Relaxed structures from a DFT study of these cases:
- an O vacancy near the interface of amorphous Al2O3 on amorphous InGaZnO4
- an O vacancy with added 2 H near the interface of amorphous Al2O3 on amorphous InGaZnO4

They can include metastable forms and reference structures, such as a clean host or a free molecule. Learned potentials proposed many of the starting structures, and made any amorphous part.

A periodic cell (Al52Ga20H2In20O157Zn20, charge +4), relaxed in r2SCAN:
271
Lattice="11 0 0 0 11 0 0 0 25.6374" pbc="T T T"
O 7.587 9.467 0.25
Ga 8.34 3.734 0.291
O 0.296 9.907 0.25
In 2.626 3.953 0.512
O 5.69 7.181 0.636
Zn 6.978 0.245 0.711
Zn 3.578 0.537 0.702
O 8.994 5.328 1.045
In 9.429 9.079 1.048
Ga 5.738 5.307 1.056
In 10.968 6.138 1.137
In 3.599 7.504 1.141
O 5.885 3.251 1.162
O 1.423 7.713 1.163
O 3.887 5.363 1.422
O 9.145 2.674 1.612
Zn 0.05 2.914 1.644
O 3.114 2.189 1.691
O 3.321 9.889 1.74
O 0.452 0.976 1.752
Zn 1.449 9.633 1.853
O 0.949 4.522 2.207
O 5.837 0.307 2.414
O 8.773 10.622 2.456
Ga 5.773 2.151 2.553
O 9.64 7.537 2.553
O 6.426 5.634 2.861
Zn 8.441 5.824 2.866
Ga 10.343 0.352 3.047
O 4.3 7.754 3.17
Ga 2.85 2.061 3.483
Zn 8.86 2.957 3.482
O 0.35 9.749 3.499
In 4.249 9.943 3.604
O 7.145 2.213 3.798
Zn 4.935 4.789 3.85
O 1.075 6.787 3.82
O 4.594 2.77 3.873
Ga 1.359 4.942 3.986
Ga 10.697 7.994 4.001
In 7.36 10.969 4.094
O 9.348 4.637 4.248
O 1.643 3.076 4.371
Zn 2.889 7.201 4.397
In 6.025 7.398 4.367
O 2.916 0.491 4.478
O 10.091 1.503 4.467
O 3.215 5.262 4.625
O 5.979 9.483 4.633
Zn 1.496 10.128 5.024
O 7.907 7.034 5.106
O 2.976 8.927 5.256
Ga 5.804 2.564 5.406
O 6.137 4.394 5.509
O 8.686 10.09 5.522
Zn 0.138 2.983 5.622
O 10.69 8.215 5.824
O 6.662 1.029 5.882
In 8.256 5.103 5.922
O 0.856 4.929 5.962
O 5.052 6.949 6.241
In 9.771 0.567 6.422
In 2.811 4.12 6.407
O 4.206 2.419 6.526
Zn 2.847 0.944 6.598
Zn 0.297 6.575 6.726
In 8.674 8.317 6.669
O 0.794 10.782 6.731
O 9.806 2.62 7.037
O 1.589 2.496 7.138
In 3.899 8.413 7.077
Zn 5.629 5.395 7.322
O 9.408 6.384 7.403
O 4.185 10.555 7.493
In 6.367 10.894 7.517
O 1.794 7.704 7.67
O 7.455 4.439 7.752
Ga 0.804 9.291 7.831
O 7.068 8.979 8.007
O 8.432 0.467 8.11
O 4.009 4.495 8.148
In 8.096 2.579 8.431
Ga 4.396 2.654 8.443
O 6.07 1.832 8.523
O 10.106 9.091 8.609
In 0.295 3.03 8.689
Zn 8.559 5.531 8.973
O 5.926 6.076 9.229
O 4.266 8.493 9.226
O 1.945 9.815 9.309
O 3.216 1.401 9.36
Ga 3.84 10.412 9.399
O 9.524 3.877 9.566
Zn 2.27 7.674 9.642
In 6.343 8.043 9.702
O 10.722 1.306 9.797
Zn 1.403 0.492 9.975
O 1.745 3.842 10.036
In 9.193 10.923 9.964
Ga 9.967 7.921 10.084
Ga 4.703 5.17 10.236
O 8.329 7.03 10.234
O 4.714 3.271 10.4
O 0.479 6.956 10.351
Zn 6.012 1.632 10.531
O 5.314 10.835 10.487
O 7.955 1.604 10.582
O 3.171 6.277 10.759
Ga 2.93 2.731 10.963
O 9.729 9.383 11.278
In 1.137 5.294 11.441
In 9.331 2.892 11.492
O 1.931 1.265 11.657
O 3.29 9.229 11.828
Zn 7.481 6.175 11.931
Ga 4.208 7.514 11.863
O 5.907 8.375 11.883
O 5.437 5.787 11.956
O 0.035 3.663 12.273
O 8.134 4.421 12.351
Zn 5.031 10.327 12.365
H 3.188 0.75 12.502
O 3.282 3.597 12.694
O 9.898 1.196 12.851
Ga 0.706 1.088 13.008
Ga 9.769 8.8 13.038
O 3.941 0.859 13.142
O 8.278 7.636 13.17
Zn 4.08 5.233 13.31
O 0.537 8.113 13.334
Ga 2.196 9.075 13.28
O 3.421 7.148 13.476
O 1.039 5.469 13.572
Ga 6.682 8.382 13.709
O 1.357 10.64 13.927
Al 0.301 3.928 14.049
Al 8.075 4.072 14.044
O 6.254 10.151 13.961
Ga 3.301 2.323 14.065
O 1.323 2.378 14.223
O 7.514 2.393 14.187
O 9.513 9.845 14.505
H 6.643 2.138 14.594
Al 0.729 6.843 14.587
In 9.105 0.94 14.781
O 9.654 3.845 14.78
O 7.425 5.453 14.954
O 3.065 9.134 14.99
O 5.778 7.568 15.198
O 4.207 5.589 15.31
Al 3.696 7.46 15.31
O 5.341 1.518 15.405
O 10.224 7.078 15.471
Al 6.08 10.933 15.559
O 3.301 3.279 15.675
O 2.042 6.694 15.715
Al 1.944 10.326 15.677
O 0.879 4.138 15.916
Al 5.873 5.724 15.88
Al 9.896 8.852 15.932
Al 2.541 4.969 16.044
Al 8.634 6.409 16.027
Al 1.271 2.349 16.132
O 7.747 0.192 16.195
O 2.301 0.941 16.231
O 10.508 1.816 16.233
O 8.271 8.187 16.298
O 0.465 9.564 16.388
Al 4.751 2.689 16.556
Al 9.751 3.436 16.65
O 5.509 9.714 16.718
O 5.819 4.092 16.763
Al 6.609 8.267 16.905
O 8.929 5.021 17.103
O 8.085 2.671 17.195
O 3.998 7.59 17.248
O 6.764 6.408 17.312
Al 7.345 4.201 17.642
O 2.739 10.085 17.619
Al 7.881 1.016 17.776
O 2.604 5.092 17.809
Al 4.22 9.242 17.842
O 4.263 1.936 18.026
O 1.521 2.497 18.006
Al 0.99 9.494 18.124
Al 2.645 0.962 18.18
Al 2.794 6.782 18.322
O 10.315 3.404 18.441
O 1.422 7.84 18.518
O 6.458 0.472 18.649
O 9.358 0.718 18.709
Al 1.232 4.232 18.66
O 6.831 8.506 18.674
O 10.262 9.02 18.659
O 0.921 0.166 18.821
Al 10.891 1.724 18.79
O 0.16 5.637 18.846
Al 7.266 6.78 19.119
Al 9.497 4.958 19.246
O 7.538 4.643 19.32
O 9.001 6.742 19.273
Al 10.754 7.343 19.276
Al 5.111 1.438 19.548
O 4.586 9.263 19.611
Al 9.505 10.229 19.696
Al 6.403 9.917 19.821
O 3.333 0.764 19.916
O 3.507 6.667 19.937
O 1.947 4.172 20.337
O 6.004 6.33 20.28
O 0.501 1.878 20.483
O 6.018 2.739 20.468
O 8.012 10.172 20.534
Al 1.041 0.14 20.747
Al 4.897 7.689 20.75
Al 6.194 4.569 20.787
O 2.063 9.659 20.815
O 5.582 0.279 20.909
O 9.835 4.635 20.959
O 0.146 7.384 21
Al 3.773 10.329 21.004
Al 3.002 5.422 21.073
O 10.477 10.375 21.107
O 6.265 8.71 21.426
Al 1.363 2.96 21.517
O 4.434 4.53 21.634
Al 6.637 1.607 21.845
Al 1.68 8.115 21.781
Al 0.11 5.727 21.858
O 3.671 8.27 21.99
O 1.894 6.248 22.166
Al 7.62 9.58 22.161
O 8.296 2.311 22.261
O 7.226 4.837 22.286
Al 8.895 4.157 22.405
O 1.071 0.421 22.544
O 2.752 2.419 22.517
O 0.526 3.971 22.657
O 3.899 10.884 22.791
Al 4.191 3.347 22.936
Al 10.646 10.218 22.893
O 7.021 0.072 23.026
O 9.101 9.051 23.002
O 5.643 2.354 23.148
O 9.82 5.903 23.105
Al 2.524 0.825 23.338
O 0.802 8.816 23.279
O 5.059 6.439 23.538
Al 4.18 7.911 23.642
Al 6.61 5.754 23.688
Al 9.315 7.434 23.775
Al 5.385 10.825 23.775
Al 8.747 1.697 23.881
O 10.053 0.52 24.194
O 9.368 3.512 24.2
O 7.611 7.153 24.202
O 5.407 9.113 24.245
Al 0.151 3.927 24.345
O 4.102 3.48 24.702
O 2.882 8.055 24.806
O 2.186 0.512 24.996
Al 5.759 2.643 25.027
Al 1.09 8.387 25.024
O 6.727 4.601 25.075
O 7.547 1.945 25.197
O 1.052 5.146 25.223
O 10.306 7.652 25.242
Al 6.588 8.211 25.206
O 5.237 0.801 25.274
O 0.645 2.577 25.363
Al 0.48 0.744 25.514

A periodic cell (Al52Ga20H2In20O157Zn20, charge +2), relaxed in r2SCAN:
271
Lattice="11 0 0 0 11 0 0 0 25.6374" pbc="T T T"
O 7.575 9.497 0.22
O 0.282 9.929 0.24
Ga 8.294 3.767 0.328
In 2.572 3.951 0.508
O 5.68 7.194 0.633
Zn 6.978 0.272 0.725
Zn 3.573 0.538 0.694
Ga 5.686 5.31 1.076
O 8.961 5.348 1.092
In 3.569 7.521 1.092
O 1.391 7.73 1.145
In 9.409 9.105 1.051
O 5.864 3.244 1.182
In 10.946 6.154 1.168
O 3.834 5.389 1.335
O 9.088 2.677 1.616
O 3.321 9.835 1.634
O 0.408 0.987 1.746
O 3.109 2.201 1.663
Zn 10.988 2.913 1.653
Zn 1.445 9.652 1.856
O 0.935 4.496 2.171
O 5.798 0.3 2.369
O 8.746 10.641 2.43
O 9.621 7.566 2.531
Ga 5.74 2.135 2.576
O 6.374 5.585 2.86
Zn 8.424 5.844 2.94
Ga 10.325 0.33 3.062
O 4.264 7.715 3.107
Ga 2.816 2.031 3.453
Zn 8.81 2.904 3.504
O 0.352 9.753 3.494
In 4.214 9.899 3.536
O 0.999 6.723 3.731
O 7.112 2.123 3.829
O 4.561 2.71 3.91
Zn 4.948 4.722 3.944
Ga 1.307 4.885 3.979
Ga 10.691 8.004 3.978
In 7.319 10.943 4.115
O 9.341 4.575 4.247
O 2.878 0.401 4.264
O 1.577 3.022 4.324
Zn 2.823 7.134 4.262
In 5.992 7.346 4.298
O 10.055 1.481 4.468
O 5.967 9.419 4.513
O 3.175 5.206 4.581
O 7.897 6.925 4.972
O 2.879 8.845 5.132
Zn 1.519 10.206 5.058
O 8.703 10.059 5.442
Ga 5.732 2.472 5.492
O 6.146 4.291 5.511
Zn 0.107 2.943 5.623
O 10.615 8.159 5.784
O 0.838 4.909 5.935
In 8.236 5.02 5.927
O 6.628 0.96 5.981
O 5.03 6.852 6.145
In 9.69 0.55 6.434
In 2.796 4.095 6.409
O 4.174 2.402 6.611
In 8.605 8.249 6.558
Zn 0.255 6.554 6.719
O 0.72 10.761 6.744
In 3.811 8.305 6.925
Zn 2.797 0.949 6.991
O 9.732 2.617 7.017
O 1.52 2.5 7.116
O 4.126 10.416 7.275
Zn 5.628 5.41 7.364
O 9.359 6.334 7.355
O 1.677 7.704 7.638
In 6.321 10.837 7.665
O 7.395 4.441 7.767
O 7.024 8.836 7.814
Ga 0.746 9.31 7.9
O 3.982 4.548 8.106
O 8.416 0.444 8.153
In 8.047 2.565 8.469
Ga 4.367 2.709 8.589
O 6.048 1.899 8.698
In 0.258 3.07 8.678
O 10.071 9.099 8.708
Zn 8.509 5.546 8.964
O 4.123 8.351 9.024
O 3.263 1.173 9.07
Ga 3.817 10.256 9.186
O 5.905 6.112 9.3
O 1.888 9.825 9.342
O 9.447 3.847 9.524
Zn 2.215 7.67 9.608
In 6.228 8.165 9.636
O 10.819 1.315 9.834
O 5.641 10.389 9.798
O 1.596 3.97 9.979
In 9.31 10.889 9.983
Zn 1.584 0.589 10.077
Ga 4.57 5.255 10.224
O 8.283 7.025 10.232
Ga 9.921 7.907 10.179
O 4.412 3.4 10.414
O 0.463 7.01 10.454
Zn 6.079 1.261 10.571
O 8.05 1.475 10.679
O 3.166 6.417 10.74
Ga 2.719 3.082 11.206
In 9.507 2.799 11.408
O 9.637 9.341 11.373
In 1.153 5.432 11.65
O 2.16 1.411 11.698
Zn 7.372 6.059 11.755
O 3.357 9.29 11.835
O 5.879 8.383 11.913
O 5.383 5.782 12.015
Ga 4.206 7.415 11.988
O 8.187 4.356 12.22
O 5.239 1.145 12.251
O 0.082 3.663 12.272
Zn 4.948 10.284 12.365
O 2.723 4.322 12.559
O 10.093 1.132 12.849
H 7.528 1.742 12.875
Ga 0.959 1.209 13.058
Ga 9.758 8.812 13.136
O 8.291 7.554 13.307
Ga 2.27 9.052 13.341
Zn 4.429 4.591 13.383
O 3.23 7.316 13.51
Ga 5.321 2.371 13.612
O 0.506 8.232 13.55
O 0.357 5.631 13.708
Ga 6.698 8.406 13.668
O 7.466 2.151 13.758
Al 8.039 3.883 13.861
O 1.56 10.71 13.927
O 6.268 10.139 13.986
Al 0.17 3.929 14.062
H 7.726 6.109 14.283
O 1.098 2.455 14.355
O 7.257 5.31 14.646
O 9.506 9.903 14.577
In 9.402 1.031 14.84
O 9.502 3.514 14.772
Al 0.575 6.933 14.79
O 3.148 9.193 15.117
O 5.879 7.575 15.201
O 5.264 1.483 15.335
O 4.188 5.672 15.298
Al 3.638 7.466 15.299
Al 6.185 10.98 15.533
O 2.008 6.72 15.746
Al 2.032 10.439 15.668
Al 5.871 5.749 15.796
O 3.117 3.397 15.873
O 10.307 7.294 15.966
O 7.827 0.351 16.135
Al 1.488 2.486 16.105
O 0.685 4.224 16.051
Al 2.512 5.03 16.089
Al 9.925 9.073 16.076
O 2.366 0.991 16.339
Al 4.628 2.742 16.449
O 0.53 9.759 16.422
O 10.631 1.812 16.516
Al 9.901 3.502 16.646
O 5.847 4.102 16.645
O 8.311 8.457 16.571
O 5.573 9.793 16.721
Al 6.584 8.306 16.861
O 8.943 5.014 16.999
Al 8.914 6.779 16.971
O 8.137 2.712 17.245
O 6.869 6.418 17.228
O 4.064 7.631 17.271
Al 7.361 4.223 17.553
O 2.814 10.144 17.721
Al 7.919 1.061 17.763
Al 4.286 9.297 17.839
O 2.578 5.194 17.864
O 4.366 1.974 17.986
O 1.595 2.579 18.074
Al 1.088 9.589 18.126
Al 2.702 1.046 18.187
Al 2.853 6.852 18.337
O 10.346 3.477 18.492
O 1.486 7.916 18.532
Al 10.926 1.749 18.625
O 10.327 9.076 18.649
O 6.514 0.47 18.65
O 9.366 0.736 18.723
Al 1.227 4.281 18.664
O 6.672 8.436 18.691
O 8.978 6.822 18.845
O 0.952 0.219 18.851
O 0.139 5.711 18.855
Al 7.159 6.728 19.09
O 7.526 4.766 19.246
Al 9.504 4.955 19.2
Al 10.862 7.424 19.239
Al 5.177 1.488 19.508
O 4.573 9.331 19.651
Al 9.525 10.265 19.686
Al 6.397 9.931 19.814
O 3.397 0.876 19.917
O 3.517 6.713 19.968
O 5.984 6.35 20.341
O 0.456 1.929 20.447
O 1.887 4.251 20.374
O 6.058 2.799 20.457
O 8.027 10.07 20.494
Al 0.987 0.216 20.744
Al 6.151 4.598 20.835
Al 4.875 7.748 20.774
O 2.055 9.751 20.838
O 5.633 0.339 20.899
O 9.729 4.802 20.934
O 0.099 7.457 20.98
Al 3.764 10.437 20.972
Al 2.97 5.472 21.092
O 10.45 10.41 21.125
Al 1.297 2.997 21.502
O 6.23 8.745 21.474
O 4.396 4.55 21.641
Al 6.64 1.654 21.847
Al 0.064 5.796 21.842
Al 1.668 8.19 21.793
O 3.624 8.284 22.006
O 1.835 6.301 22.163
Al 7.611 9.606 22.157
O 8.299 2.358 22.267
O 7.203 4.863 22.313
Al 8.894 4.216 22.422
O 1.031 0.486 22.549
O 2.688 2.483 22.531
O 0.386 3.988 22.623
O 3.89 10.951 22.766
Al 4.157 3.365 22.943
Al 10.621 10.264 22.906
O 7.019 0.104 23.017
O 9.08 9.083 23.013
O 5.626 2.395 23.134
O 9.789 5.956 23.105
Al 2.495 0.869 23.332
O 0.774 8.864 23.279
O 5.028 6.455 23.535
Al 4.154 7.93 23.641
Al 6.578 5.775 23.717
Al 9.278 7.472 23.794
Al 5.373 10.849 23.759
Al 8.729 1.744 23.897
O 10.023 0.554 24.203
O 9.324 3.562 24.229
O 7.577 7.178 24.205
O 5.37 9.138 24.247
Al 0.109 3.952 24.345
O 4.073 3.483 24.703
O 2.837 8.059 24.773
O 2.167 0.542 24.987
Al 5.729 2.654 25.038
Al 1.054 8.406 25.026
O 6.688 4.62 25.095
O 5.216 0.822 25.248
O 7.516 1.968 25.193
O 1.007 5.175 25.204
O 10.277 7.675 25.243
Al 6.559 8.242 25.212
O 0.614 2.598 25.352
Al 0.463 0.763 25.52

A periodic cell (Al52Ga20H2In20O157Zn20, charge +2), relaxed in r2SCAN:
271
Lattice="11 0 0 0 11 0 0 0 25.6374" pbc="T T T"
O 7.576 9.488 0.248
O 0.288 9.924 0.245
Ga 8.302 3.757 0.32
In 2.579 3.957 0.509
Zn 6.967 0.27 0.701
Zn 3.566 0.551 0.704
O 5.699 7.179 0.651
Ga 5.697 5.301 1.095
O 8.966 5.335 1.102
In 3.583 7.515 1.09
In 9.418 9.096 1.063
O 5.87 3.246 1.196
In 10.952 6.148 1.185
O 1.401 7.724 1.153
O 3.843 5.387 1.352
O 9.096 2.669 1.616
Zn -0.001 2.909 1.649
O 3.354 9.823 1.622
O 3.114 2.216 1.668
O 0.429 0.984 1.751
Zn 1.475 9.655 1.843
O 0.941 4.486 2.203
O 5.837 0.299 2.381
O 8.795 10.62 2.461
Ga 5.798 2.134 2.594
O 9.651 7.553 2.555
O 6.401 5.565 2.889
Zn 8.457 5.824 2.958
Ga 10.37 0.318 3.077
O 4.309 7.7 3.107
Ga 2.851 2.032 3.456
Zn 8.851 2.896 3.506
O 0.406 9.747 3.503
In 4.282 9.886 3.511
O 1.045 6.722 3.755
O 7.161 2.11 3.853
O 4.601 2.701 3.925
Zn 4.988 4.706 3.984
Ga 1.355 4.881 3.994
Ga 10.737 8.006 3.988
In 7.363 10.924 4.119
O 2.941 0.386 4.221
O 9.379 4.561 4.263
Zn 2.866 7.139 4.261
In 6.041 7.321 4.309
O 1.652 3.025 4.38
O 10.119 1.488 4.479
O 6.025 9.384 4.499
O 3.224 5.214 4.629
O 7.945 6.903 5.011
Zn 1.607 10.207 5.032
O 2.959 8.842 5.141
Ga 5.729 2.431 5.51
O 8.757 10.064 5.456
O 6.188 4.239 5.561
Zn 0.14 2.963 5.651
O 10.672 8.173 5.799
O 6.556 0.883 5.949
O 0.868 4.909 5.937
In 8.31 5.003 5.962
O 5.12 6.827 6.19
In 9.766 0.562 6.428
In 2.805 4.083 6.44
In 8.662 8.252 6.577
O 4.168 2.404 6.663
Zn 0.314 6.556 6.716
O 0.821 10.775 6.729
In 3.879 8.284 6.933
O 9.733 2.652 7.02
Zn 2.761 0.921 7.084
O 1.527 2.522 7.175
Zn 5.698 5.339 7.331
O 4.155 10.384 7.326
O 9.439 6.325 7.375
O 1.749 7.686 7.604
In 6.348 10.792 7.665
O 7.446 4.503 7.825
O 7.07 8.793 7.842
Ga 0.799 9.287 7.84
O 8.426 0.437 8.074
O 4.045 4.581 8.159
In 8.064 2.57 8.467
Ga 4.395 2.642 8.611
O 10.11 9.082 8.627
O 6.079 1.861 8.683
In 0.253 3.046 8.76
Zn 8.671 5.557 9.007
O 4.216 8.271 9.04
O 3.302 1.107 9.124
Ga 3.882 10.181 9.238
O 1.941 9.741 9.331
O 10.924 1.181 9.644
O 9.437 3.816 9.606
O 5.98 6 9.585
Zn 2.211 7.685 9.589
In 6.307 8.129 9.688
O 5.709 10.338 9.832
In 9.355 10.899 9.874
O 1.693 3.923 9.963
Zn 1.623 0.483 10.114
Ga 4.369 5.195 10.095
Ga 9.974 7.933 10.137
O 8.331 7.071 10.276
O 4.426 3.343 10.405
O 0.459 6.95 10.358
O 8.087 1.473 10.537
Zn 6.138 1.219 10.582
O 3.099 6.417 10.73
Ga 2.767 2.975 11.223
Zn 6.937 5.57 11.323
O 9.798 9.43 11.296
In 9.247 2.807 11.582
In 1.206 5.383 11.552
O 2.103 1.356 11.73
O 3.449 9.324 11.818
Ga 4.21 7.326 12.025
O 5.916 8.245 11.956
O 10.957 3.693 12.143
O 5.168 5.664 12.101
O 5.327 1.157 12.258
O 8.079 4.465 12.317
H 8.4 7.44 12.353
Zn 5.038 10.296 12.389
O 2.702 4.211 12.555
O 10.052 1.14 12.86
Ga 0.904 1.254 13.105
Ga 9.984 9.191 13.102
O 8.46 7.878 13.222
Ga 2.357 9.131 13.317
Zn 4.394 4.406 13.448
O 0.594 8.312 13.432
O 3.209 7.367 13.528
Ga 5.654 2.356 13.643
O 0.559 5.632 13.622
Ga 6.675 8.327 13.701
Al 0.107 3.986 13.872
O 1.519 10.741 13.944
O 7.548 2.388 14.014
Al 8.001 4.108 14.034
O 6.331 10.08 13.984
O 1.024 2.579 14.347
Al 0.643 6.988 14.647
O 9.532 10.019 14.628
In 9.174 1.148 14.818
O 9.584 3.867 14.804
O 7.429 5.498 15.007
O 3.147 9.237 15.126
O 5.165 1.279 15.225
O 5.772 7.592 15.2
Al 3.62 7.484 15.321
O 4.147 5.669 15.358
Al 6.183 10.879 15.54
O 10.198 7.243 15.616
Al 1.97 10.414 15.682
O 3.016 3.395 15.848
Al 5.833 5.808 15.823
O 1.966 6.75 15.754
Al 1.312 2.529 16.125
Al 2.494 5.053 16.12
Al 8.615 6.511 16.095
Al 9.855 8.996 16.053
O 7.767 0.307 16.203
O 2.391 1.048 16.213
Al 3.959 2.011 16.229
O 8.2 8.299 16.305
O 10.538 1.877 16.413
O 0.696 4.27 16.39
O 0.485 9.691 16.408
Al 9.886 3.596 16.686
O 5.757 4.187 16.844
O 5.526 9.766 16.755
Al 6.558 8.295 16.94
O 8.089 2.776 17.188
O 8.938 5.123 17.159
O 6.747 6.462 17.316
O 3.973 7.674 17.289
H 4.948 4.205 17.378
Al 7.366 4.28 17.647
O 2.716 10.202 17.691
Al 7.867 1.129 17.771
Al 4.195 9.332 17.837
O 4.221 1.814 17.946
O 2.643 5.203 17.891
O 1.515 2.5 18.095
Al 0.973 9.57 18.129
Al 2.567 1 18.357
Al 2.773 6.882 18.366
O 10.279 3.483 18.54
Al 1.161 4.313 18.535
O 1.396 7.936 18.564
O 10.201 9.087 18.596
O 6.471 0.527 18.664
O 9.314 0.787 18.744
O 6.785 8.534 18.712
Al 10.852 1.792 18.763
O 0.869 0.198 18.885
O 0.126 5.736 18.861
Al 7.23 6.814 19.146
O 7.496 4.727 19.333
Al 9.483 5.034 19.266
O 8.962 6.82 19.32
Al 10.715 7.419 19.284
Al 5.107 1.475 19.508
O 4.554 9.344 19.622
Al 9.471 10.289 19.69
Al 6.381 9.971 19.822
O 3.314 0.865 20.009
O 3.472 6.755 19.981
O 1.872 4.244 20.307
O 5.957 6.379 20.305
O 5.979 2.794 20.444
O 0.436 1.904 20.516
O 7.988 10.193 20.543
Al 0.968 0.185 20.799
Al 6.151 4.619 20.799
Al 4.862 7.752 20.76
O 5.569 0.335 20.907
O 2.035 9.73 20.852
O 9.787 4.707 20.981
O 0.11 7.453 21.01
Al 3.748 10.39 21.032
Al 2.946 5.461 21.053
O 10.428 10.377 21.126
Al 1.313 3.031 21.482
O 6.223 8.76 21.452
O 4.38 4.564 21.627
Al 6.598 1.653 21.837
Al 1.651 8.166 21.791
Al 0.075 5.781 21.858
O 3.644 8.338 22.005
O 1.859 6.298 22.167
Al 7.589 9.617 22.168
O 8.26 2.349 22.261
O 7.184 4.87 22.302
Al 8.861 4.203 22.416
O 2.691 2.465 22.512
O 1.015 0.435 22.591
O 0.488 4.018 22.658
O 3.873 10.942 22.81
Al 4.144 3.377 22.93
Al 10.597 10.232 22.919
O 6.989 0.108 23.032
O 9.055 9.077 23.025
O 5.611 2.404 23.137
O 9.793 5.943 23.121
Al 2.48 0.875 23.344
O 0.754 8.834 23.292
O 5.024 6.465 23.543
Al 4.154 7.941 23.639
Al 6.569 5.773 23.715
Al 9.28 7.461 23.796
Al 5.358 10.85 23.785
Al 8.71 1.731 23.883
O 9.998 0.539 24.211
O 9.326 3.549 24.206
O 7.578 7.167 24.214
Al 0.11 3.959 24.346
O 5.376 9.136 24.268
O 4.066 3.494 24.698
O 2.839 8.059 24.776
O 2.163 0.561 25.005
Al 5.725 2.671 25.035
Al 1.053 8.393 25.031
O 6.684 4.609 25.093
O 7.513 1.973 25.194
O 1.003 5.171 25.236
Al 6.567 8.231 25.224
O 5.215 0.834 25.267
O 10.27 7.668 25.26
O 0.594 2.597 25.356
Al 0.452 0.761 25.518
